Relaxed surfaces of Gd3InO6 (Ia-3)

Miller indices refer to the conventional cell with roughly a = 10.6 Å. A slab's termination, or an adsorbate's site, needn't be the most stable one. Unless it was free, the lattice is the bulk crystal's, which may come from another functional.

A (111) slab (48 Gd, 16 In and 96 O atoms), relaxed in r2SCAN:
160
Lattice="15.066 0 0 7.533 13.0475 0 0 0 26.7059" pbc="T T F"
O 15.025 2.016 7.757
O 20.873 12.004 7.757
O 9.3 12.075 7.757
O 3.82 2.019 8.092
O 11.408 2.299 8.092
O 7.371 8.73 8.092
O 7.316 2.161 8.207
O 9.536 5.256 8.207
O 5.746 5.631 8.207
O 12.858 5.248 8.308
O 19.158 8.511 8.308
O 13.182 12.335 8.308
In 0 0 8.506
Gd 9.4 3.02 8.533
Gd 5.448 3.397 8.533
Gd 7.751 6.631 8.533
Gd 11.653 0.126 8.617
Gd 1.816 2.893 8.617
Gd 9.13 10.029 8.617
Gd 13.37 3.094 8.837
Gd 20.768 10.032 8.837
Gd 11.06 12.969 8.837
In 7.428 0.125 8.928
In 11.244 6.37 8.928
In 3.927 6.552 8.928
Gd 14.708 6.33 9.059
Gd 17.296 9.573 9.059
Gd 13.194 10.193 9.059
O 16.729 7.355 9.22
O 13.071 7.93 9.22
O 15.398 10.81 9.22
O 9.447 0.693 9.378
O 3.41 4.52 9.378
O 9.742 7.835 9.378
O 15.355 4.248 9.638
O 11.067 10.674 9.638
O 18.776 11.174 9.638
O 13.296 0.927 9.813
O 1.688 1.07 9.813
O 7.616 11.051 9.813
O 5.838 3.308 10.736
O 9.282 3.402 10.736
O 7.478 6.338 10.736
O 7.208 0.062 11.099
O 11.408 6.211 11.099
O 3.983 6.774 11.099
O 13.05 3.558 11.173
O 20.526 9.523 11.173
O 11.622 13.014 11.173
O 14.74 6.495 11.269
O 17.137 9.517 11.269
O 13.321 10.082 11.269
Gd 9.17 1.219 11.619
Gd 4.004 4.497 11.619
Gd 9.425 7.331 11.619
Gd 16.897 7.273 11.623
Gd 12.916 7.825 11.623
Gd 15.385 10.997 11.623
In 7.533 4.349 11.801
In 15.023 4.295 11.813
In 11.274 10.938 11.813
In 18.901 10.863 11.813
Gd 2.127 0.925 12.005
Gd 5.607 1.387 12.034
Gd 13.201 1.379 12.005
Gd 11.061 4.162 12.034
Gd 5.931 7.498 12.034
Gd 7.271 10.743 12.005
O 15.318 2.179 12.343
O 9.294 11.74 12.343
O 20.586 12.176 12.343
O 17.013 5.11 12.441
O 10.984 8.806 12.441
O 17.2 12.179 12.441
O 11.037 1.919 12.689
O 3.677 2.53 12.689
O 7.885 8.598 12.689
O 7.59 2.405 12.866
O 5.821 5.272 12.866
O 9.188 5.371 12.866
O 13.411 7.677 13.84
O 16.778 7.776 13.84
O 15.009 10.642 13.84
O 14.714 4.449 14.017
O 18.922 10.518 14.017
O 11.562 11.128 14.017
O 5.399 0.868 14.265
O 11.615 4.241 14.265
O 5.586 7.938 14.265
O 2.013 0.871 14.363
O 13.305 1.308 14.363
O 7.281 10.869 14.363
Gd 15.328 2.305 14.7
Gd 16.668 5.55 14.672
Gd 11.538 8.886 14.672
Gd 9.398 11.668 14.7
Gd 16.992 11.66 14.672
Gd 20.472 12.122 14.7
In 11.325 2.11 14.892
In 3.698 2.185 14.892
In 15.066 8.698 14.906
In 7.576 8.753 14.892
Gd 7.214 2.051 15.083
Gd 9.683 5.222 15.083
Gd 13.174 5.716 15.086
Gd 5.702 5.775 15.083
Gd 18.595 8.551 15.086
Gd 13.429 11.828 15.086
O 9.278 2.965 15.437
O 5.462 3.53 15.437
O 7.859 6.552 15.437
O 10.977 0.033 15.533
O 2.073 3.525 15.533
O 9.549 9.49 15.533
O 18.616 6.273 15.607
O 11.191 6.837 15.607
O 15.391 12.985 15.607
O 15.121 6.71 15.971
O 13.316 9.645 15.971
O 16.761 9.74 15.971
O 14.983 1.997 16.892
O 20.911 11.977 16.892
O 9.304 12.121 16.892
O 3.823 1.873 17.067
O 11.532 2.374 17.067
O 7.244 8.8 17.067
O 12.857 5.214 17.328
O 19.188 8.528 17.328
O 13.153 12.353 17.328
O 7.201 2.238 17.485
O 9.528 5.117 17.485
O 5.871 5.693 17.485
Gd 9.406 2.855 17.647
Gd 5.302 3.475 17.647
Gd 7.891 6.718 17.647
In 18.671 6.495 17.778
In 11.356 6.678 17.778
In 15.171 12.922 17.778
Gd 11.54 0.078 17.868
Gd 1.831 3.015 17.868
Gd 9.228 9.954 17.868
Gd 13.469 3.019 18.089
Gd 20.783 10.155 18.089
Gd 10.946 12.921 18.089
In 0 0 18.199
Gd 14.848 6.416 18.173
Gd 17.151 9.65 18.173
Gd 13.199 10.028 18.173
O 9.417 0.712 18.399
O 3.441 4.536 18.399
O 9.741 7.799 18.399
O 16.852 7.416 18.5
O 13.063 7.792 18.5
O 15.283 10.886 18.5
O 15.228 4.317 18.614
O 11.191 10.749 18.614
O 18.779 11.029 18.614
O 1.726 1.044 18.949
O 13.299 0.973 18.949
O 7.574 11.031 18.949
